Relaxed structures: I-4 ZnGa2S4(100) on P21/c TaON(100)

1 cell of ZnGa2S4(100) on 2 of TaON(100), with [010] along [001]; the film is strained by −2.0% and −2.6% in the plane and +2.6% along its normal. The learned potential PET-MAD placed the film on the substrate, for up to three pairs of terminations. DFT then relaxed up to 6 Å on each side of the interface, with the rest of the substrate held and the rest of the film rigid, and the same atoms of each slab alone.

The interface (14 Ga, 32 N, 32 O, 28 S, 32 Ta and 7 Zn atoms), relaxed in r2SCAN+rVV10:
145
Lattice="0 5.1739 0 -10.0627 0 0 0 0 51.84" pbc="T T F"
O -8.894 0.209 6.521
O -3.862 0.209 6.521
O -8.714 2.797 6.52
O -3.683 2.797 6.52
Ta -7.905 1.401 7.663
Ta -2.874 1.401 7.663
Ta -9.705 3.987 7.666
Ta -4.674 3.987 7.666
N -6.296 0.172 8.254
N -1.264 0.172 8.254
N -6.283 2.757 8.256
N -1.252 2.757 8.256
N -8.768 0.059 9.008
N -3.737 0.059 9.008
N -8.843 2.645 9.008
N -3.812 2.645 9.008
Ta -5.309 1.399 9.623
Ta -0.277 1.399 9.623
Ta -7.27 3.986 9.62
Ta -2.238 3.986 9.62
O -6.667 2.288 10.748
O -1.636 2.288 10.748
O -5.911 4.875 10.747
O -0.88 4.875 10.747
O -9.205 1.373 11.401
O -4.174 1.373 11.401
O -8.403 3.96 11.4
O -3.372 3.96 11.4
Ta -7.772 2.242 12.505
Ta -2.74 2.242 12.505
Ta -9.838 4.829 12.505
Ta -4.807 4.829 12.505
N -6.321 0.995 13.236
N -1.29 0.995 13.236
N -6.257 3.582 13.236
N -1.226 3.582 13.236
N -8.773 0.886 13.795
N -3.742 0.886 13.795
N -8.837 3.473 13.795
N -3.805 3.473 13.795
Ta -5.256 2.226 14.527
Ta -0.225 2.226 14.527
Ta -7.322 4.813 14.527
Ta -2.291 4.813 14.527
O -5.895 0.496 15.651
O -0.864 0.496 15.651
O -6.683 3.083 15.651
O -1.652 3.083 15.651
O -9.199 2.208 16.269
O -4.168 2.208 16.269
O -8.411 4.795 16.269
O -3.379 4.795 16.269
Ta -9.838 0.478 17.393
Ta -4.807 0.478 17.393
Ta -7.772 3.065 17.393
Ta -2.74 3.065 17.393
N -6.321 1.818 18.124
N -1.29 1.818 18.124
N -6.257 4.405 18.124
N -1.226 4.405 18.124
N -8.773 1.709 18.683
N -3.742 1.709 18.683
N -8.837 4.296 18.683
N -3.805 4.296 18.683
Ta -7.322 0.463 19.415
Ta -2.291 0.463 19.415
Ta -5.256 3.049 19.415
Ta -0.225 3.049 19.415
O -5.902 1.338 20.545
O -0.859 1.339 20.524
O -6.678 3.875 20.548
O -1.651 3.906 20.536
O -8.405 0.42 21.148
O -3.38 0.448 21.154
O -9.159 3.02 21.158
O -4.174 3.038 21.172
Ta -9.794 1.321 22.25
Ta -4.807 1.325 22.283
Ta -7.742 3.828 22.328
Ta -2.74 3.894 22.27
N -6.259 0.039 22.875
N -1.192 0.084 22.924
N -1.256 2.667 22.971
N -6.269 2.604 23.245
N -8.832 5.082 23.546
N -3.794 0.008 23.569
N -8.79 2.498 23.624
N -3.697 2.546 23.583
Ta -7.342 1.109 24.217
Ta -2.19 1.317 24.247
Ta -0.342 3.948 24.325
Ta -5.127 3.946 24.364
O -6.534 4.871 25.348
O -1.774 4.873 25.258
O -1.159 2.332 25.544
O -4.442 3.525 26.073
S -7.221 2.162 26.466
S -9.37 4.438 26.502
Zn -0.634 2.834 27.456
Ga -5.412 3.08 27.545
Ga -7.985 0.461 27.723
S -4.177 1.628 28.778
S -1.923 4.276 28.836
S -9.373 1.731 29.028
S -6.723 4.262 28.973
Ga -0.576 0.318 30.233
Zn -5.472 0.449 30.322
Ga -3.043 2.944 30.253
S -9.278 4.2 31.532
S -1.895 1.56 31.625
S -6.903 1.752 31.578
S -4.194 4.27 31.695
Ga -8.1 0.368 32.94
Ga -5.562 2.954 32.946
Zn -0.568 2.96 32.949
S -4.249 1.622 34.24
S -6.903 4.184 34.306
S -1.881 4.327 34.287
S -9.282 1.693 34.354
Ga -3.068 2.955 35.648
Zn -5.599 0.373 35.657
Ga -0.531 0.367 35.654
S -9.281 4.209 36.948
S -1.871 1.597 37.014
S -6.913 1.74 36.995
S -4.251 4.28 37.062
Ga -8.1 0.368 38.357
Ga -5.562 2.954 38.362
Zn -0.568 2.96 38.365
S -4.238 1.625 39.641
S -6.902 4.178 39.725
S -1.873 4.323 39.705
S -9.288 1.691 39.771
Zn -5.582 0.396 41.047
Ga -0.522 0.344 41.082
Ga -3.054 2.942 41.056
S -6.956 1.62 42.444
S -1.89 1.579 42.436
S -9.229 4.288 42.412
S -4.222 4.29 42.481
Ga -5.96 3.282 43.469
Zn -0.2 2.656 43.577
Ga -8.168 0.394 44.084
S -6.713 4.279 45.223
S -9.501 1.597 45.324

The strained slab of I-4 ZnGa2S4(100) alone (14 Ga, 28 S and 7 Zn atoms), relaxed in r2SCAN+rVV10:
49
Lattice="0 5.1739 0 -10.0627 0 0 0 0 33.6" pbc="T T F"
S -9.503 4.312 7.126
S -6.71 1.629 7.237
Ga -8.169 0.339 8.359
Zn -0.186 3.243 8.881
Ga -5.963 2.634 8.988
S -4.218 1.622 9.972
S -6.947 4.293 10.015
S -1.885 4.329 10.019
S -9.219 1.617 10.05
Zn -5.569 0.338 11.411
Ga -0.52 0.393 11.373
Ga -3.049 2.966 11.399
S -6.896 1.737 12.723
S -9.283 4.213 12.679
S -1.868 1.589 12.753
S -4.226 4.284 12.818
Ga -8.095 0.367 14.087
Ga -5.558 2.953 14.092
Zn -0.563 2.959 14.096
S -4.245 1.621 15.387
S -1.877 4.327 15.434
S -9.278 1.693 15.501
S -6.898 4.183 15.453
Zn -5.595 0.372 16.804
Ga -0.527 0.366 16.8
Ga -3.064 2.954 16.796
S -6.908 1.74 18.142
S -9.276 4.208 18.095
S -1.867 1.596 18.161
S -4.246 4.28 18.209
Ga -8.095 0.367 19.504
Ga -5.558 2.953 19.509
Zn -0.563 2.959 19.512
S -4.233 1.625 20.787
S -9.284 1.691 20.918
S -6.897 4.177 20.871
S -1.869 4.322 20.852
Ga -0.517 0.343 22.229
Zn -5.577 0.395 22.194
Ga -3.049 2.942 22.203
S -6.952 1.619 23.591
S -1.886 1.578 23.583
S -9.224 4.287 23.559
S -4.217 4.289 23.628
Ga -5.956 3.281 24.616
Zn -0.196 2.655 24.724
Ga -8.163 0.393 25.231
S -6.709 4.278 26.37
S -9.496 1.596 26.471
